Relaxed surfaces of Ba3Ta2O8 (R-3m)

Miller indices refer to the conventional cell with roughly a = 6.1 Å, c = 21.3 Å. A slab's termination, or an adsorbate's site, needn't be the most stable one. Unless it was free, the lattice is the bulk crystal's, which may come from another functional.

A (10-11) slab (18 Ba, 48 O and 12 Ta atoms), relaxed in r2SCAN with the first 28 atoms held:
78
Lattice="7.9316 0 0 -3.281 11.2214 0 0 0 31.121" pbc="T T F"
Ba 2.325 2.323 13.007
Ba 4.651 7.934 13.007
Ba 6.448 3.902 14.023
Ba 0.841 9.513 14.023
O 4.649 1.36 14.198
O -0.957 6.971 14.198
O 0.001 1.638 14.377
O 1.168 4.452 14.377
O 2.327 7.249 14.377
O 3.493 10.063 14.377
O 4.144 4.857 14.638
O -1.462 10.468 14.638
Ta 2.494 5.541 15.078
Ta -3.112 11.151 15.078
Ta 4.482 1.43 16.043
Ta -1.124 7.04 16.043
O 2.832 2.114 16.483
O 5.157 7.724 16.483
O 5.808 2.518 16.744
O -0.957 5.333 16.744
O 0.202 8.129 16.744
O 1.368 10.943 16.744
O 0.001 -0.001 16.923
O 2.327 5.61 16.923
Ba 0.528 3.068 17.098
Ba 2.854 8.679 17.098
Ba 4.651 4.647 18.114
Ba -0.956 10.258 18.114
Ba 7.885 0.004 8.46
Ba -1.465 7.171 9.031
O -1.06 10.183 9.042
Ba 4.037 1.834 9.128
O 1.501 2.274 9.139
O 4.358 4.556 9.16
O -0.129 4.953 9.231
O 4.116 8.505 9.251
O 2.198 10.665 9.284
O 6.61 2.096 9.398
O 1.033 7.773 9.491
Ta 0.073 3.248 9.847
Ta 2.414 8.917 9.9
Ta -1.095 10.355 10.88
Ta 4.446 4.806 10.961
O -2.77 11.073 11.185
O 5.851 5.954 11.411
O 3.463 0.342 11.495
O 4.646 3.086 11.676
O 0.139 3.33 11.707
O 2.948 5.573 11.704
O -0.944 8.716 11.719
O 2.437 9.054 11.755
Ba 0.575 6.347 11.915
Ba 6.129 0.742 12
Ba 6.453 0.618 19.121
Ba 0.795 6.234 19.206
O 6.864 3.527 19.366
O 2.314 3.865 19.402
O -1.579 7.008 19.417
O 1.231 9.251 19.414
O 4.655 9.495 19.445
O 1.188 1.018 19.626
O 3.45 6.627 19.71
O 4.14 1.508 19.936
Ta 2.465 2.226 20.241
Ta 4.856 7.775 20.16
Ta -1.045 3.665 21.221
Ta 1.297 9.333 21.274
O 0.336 4.809 21.63
O 2.691 10.485 21.723
O 7.103 1.916 21.837
O 5.185 4.076 21.87
O 1.498 7.628 21.89
O 4.944 8.025 21.961
O -0.131 10.307 21.982
Ba -2.667 10.747 21.993
O 2.429 2.398 22.079
Ba 2.835 5.41 22.09
Ba 4.697 1.356 22.661

A (10-11) slab (9 Ba, 24 O and 6 Ta atoms), relaxed in r2SCAN with the first 25 atoms held:
39
Lattice="6.0735 0 0 -3.0367 7.3273 0 0 0 33.8453" pbc="T T F"
Ba 3.037 3.204 12.832
O 0 2.516 13.007
O -1.514 5.443 13.186
O 1.514 5.443 13.186
O 3.037 0.71 13.446
Ta 0 6.251 13.887
Ta 0 2.334 14.852
O 0 0.548 15.292
O 1.514 3.143 15.553
O 4.56 3.143 15.553
O 0 6.07 15.731
Ba 3.037 5.382 15.906
Ba 3.037 1.259 16.923
Ba 0 4.462 17.939
O 3.037 3.774 18.114
O -1.523 6.701 18.293
O 1.523 6.701 18.293
O 0 1.969 18.553
Ta 0 0.183 18.993
Ta 3.037 3.593 19.959
O 3.037 1.807 20.399
O -1.523 4.402 20.66
O 1.523 4.402 20.66
O 0 0.001 20.838
Ba 0 6.641 21.013
O 3.037 1.443 8.132
Ta 3.037 1.184 9.869
O 0 6.692 10.396
Ba 0 4.082 10.596
O 1.593 2.099 10.697
O 4.48 2.099 10.697
Ba 0 0.218 11.889
Ba 0 2.299 21.957
O 1.593 0.419 23.148
O 4.48 0.419 23.148
Ba 3.037 5.762 23.249
O 3.037 3.152 23.449
Ta 3.037 1.334 23.976
O 3.037 1.074 25.713

A (01-15) slab (12 Ba, 32 O and 8 Ta atoms), relaxed in r2SCAN:
52
Lattice="6.0735 0 0 3.0367 11.29 0 0 0 28.4185" pbc="T T F"
O 6.073 4.336 8.041
O 1.595 1.141 8.506
O 4.478 1.141 8.506
O 6.073 7.398 8.664
Ba 3.037 3.242 9.046
Ba 6.073 10.195 9.163
Ta 6.073 0.743 9.33
Ta 6.073 5.63 9.298
Ba 3.037 7.597 9.5
O 3.037 10.174 9.482
O 1.558 5.332 10.295
O 4.515 5.332 10.295
O 6.073 1.41 11.057
O 4.53 8.304 11.484
O 7.617 8.304 11.484
O 6.073 11.147 11.492
O 3.037 2.97 11.803
Ba 6.073 3.506 12.534
Ta 6.073 8.016 12.477
Ta 3.037 1.302 12.644
Ba 3.037 5.732 12.585
Ba 3.037 10.337 12.621
O 6.073 6.244 13.038
O 1.571 1.129 13.765
O 4.503 1.129 13.765
O 6.073 9.067 13.985
O 3.037 7.505 14.433
O 1.571 4.152 14.653
O 4.503 4.152 14.653
O 3.037 10.327 15.381
Ta 3.037 3.979 15.775
Ba 6.073 6.235 15.797
Ba 6.073 10.839 15.833
Ba 6.073 1.775 15.885
Ta 3.037 8.555 15.941
O 3.037 2.311 16.616
O 3.037 5.424 16.927
O 4.58 8.267 16.935
O 7.567 8.267 16.935
O 6.073 3.872 17.361
O 4.595 11.239 18.124
O 7.552 11.239 18.124
O 6.073 6.397 18.937
Ba 6.073 8.975 18.918
Ta 6.073 4.538 19.089
Ta 3.037 10.941 19.12
Ba 3.037 6.376 19.255
Ba 3.037 2.04 19.373
O 3.037 9.173 19.755
O 1.595 4.14 19.912
O 4.478 4.14 19.912
O 6.073 0.945 20.378

A (11-23) slab (12 Ba, 32 O and 8 Ta atoms), relaxed in r2SCAN with the first 24 atoms held:
52
Lattice="7.9316 0 0 2.3253 10.2594 0 0 0 28.6572" pbc="T T F"
O 3.282 10.037 12.085
Ta 3.45 8.207 12.328
O 6.764 4.756 12.387
O 7.93 9.885 12.378
O 3.787 4.535 12.814
Ba 3.281 1.054 12.932
O 5.1 7.833 13.05
O 0.957 2.482 13.486
Ta 5.438 4.161 13.537
O 2.123 7.611 13.477
O 5.605 2.331 13.779
Ba 7.403 7.311 14.058
Ba 7.09 0.191 14.599
O 8.889 5.171 14.878
Ta 1.124 3.341 15.12
O 5.605 5.019 15.171
O 6.764 10.149 15.18
O 3.787 9.928 15.607
Ba 3.281 6.447 15.725
O 2.775 2.967 15.843
O 7.73 2.745 16.27
O 8.889 7.876 16.279
Ta 5.438 9.554 16.33
O 5.605 7.724 16.572
O 2.887 1.53 8.221
Ba 3.799 9.855 9.106
O 3.877 4.393 9.322
Ta 3.331 2.642 9.612
O 9.113 9.846 9.707
O 6.004 8.977 10.05
Ba 5.54 6.121 10.371
O 1.731 2.668 10.599
O 4.589 1.816 10.715
O 3.334 7.332 10.704
Ta 7.76 9.058 10.71
O 8.009 7.246 11.033
Ba 7.179 1.806 11.389
Ba 1.601 5.143 11.677
Ba 4.961 2.358 16.98
Ba 7.315 5.696 17.268
O 6.485 0.255 17.624
O 1.973 5.686 17.942
Ta 9.059 8.703 17.948
O 3.228 0.17 17.953
O 4.831 4.834 18.058
Ba 1.022 1.38 18.286
O 2.883 8.784 18.607
Ta 3.231 4.86 19.045
O 7.705 7.915 18.95
O 2.685 3.109 19.335
Ba 5.088 7.905 19.551
O 3.675 5.971 20.436

A (11-20) slab (12 Ba, 32 O and 8 Ta atoms), relaxed in r2SCAN:
52
Lattice="7.9316 0 0 3.281 9.4357 0 0 0 27.9376" pbc="T T F"
O 1.925 0.151 8.186
O 9.288 9.285 8.186
Ba 1.794 2.386 9.422
Ba 9.419 7.049 9.422
Ta 5.841 1.107 9.482
O 4.348 2.216 9.473
O 7.207 2.375 9.546
O 4.006 7.06 9.546
O 6.865 7.22 9.473
Ta 5.371 8.329 9.482
Ba 5.606 4.718 9.782
O 3.216 4.435 10.926
O 7.997 5.001 10.926
O 5.745 0.067 11.038
O 5.467 9.369 11.038
Ba 3.842 1.866 12.449
O 1.145 2.463 12.394
Ta 7.834 3.851 12.369
Ta 3.379 5.585 12.369
O 10.068 6.973 12.394
Ba 7.371 7.57 12.449
O 6.096 3.222 12.469
O 5.117 6.214 12.469
Ba 0 0 12.782
O 3.166 4.562 13.894
O 8.046 4.874 13.894
O 2.44 0.156 14.043
O 8.773 9.28 14.043
Ba 5.606 4.718 15.156
O 7.442 1.496 15.469
O 4.461 2.255 15.543
Ba 1.764 2.852 15.488
Ba 9.448 6.584 15.488
O 6.751 7.18 15.543
O 3.771 7.94 15.469
Ta 5.704 0.867 15.568
Ta 5.509 8.568 15.568
O 7.793 4.651 16.9
O 3.42 4.785 16.9
O 2.39 0.283 17.011
O 8.822 9.153 17.011
Ba 0 0 18.156
O 6.331 2.342 18.392
O 4.881 7.093 18.392
Ba 3.813 2.331 18.515
O 1.258 2.502 18.464
Ta 7.697 3.611 18.455
Ta 3.516 5.825 18.455
O 9.954 6.934 18.464
Ba 7.4 7.104 18.515
O 3.682 4.567 19.752
O 7.531 4.869 19.752
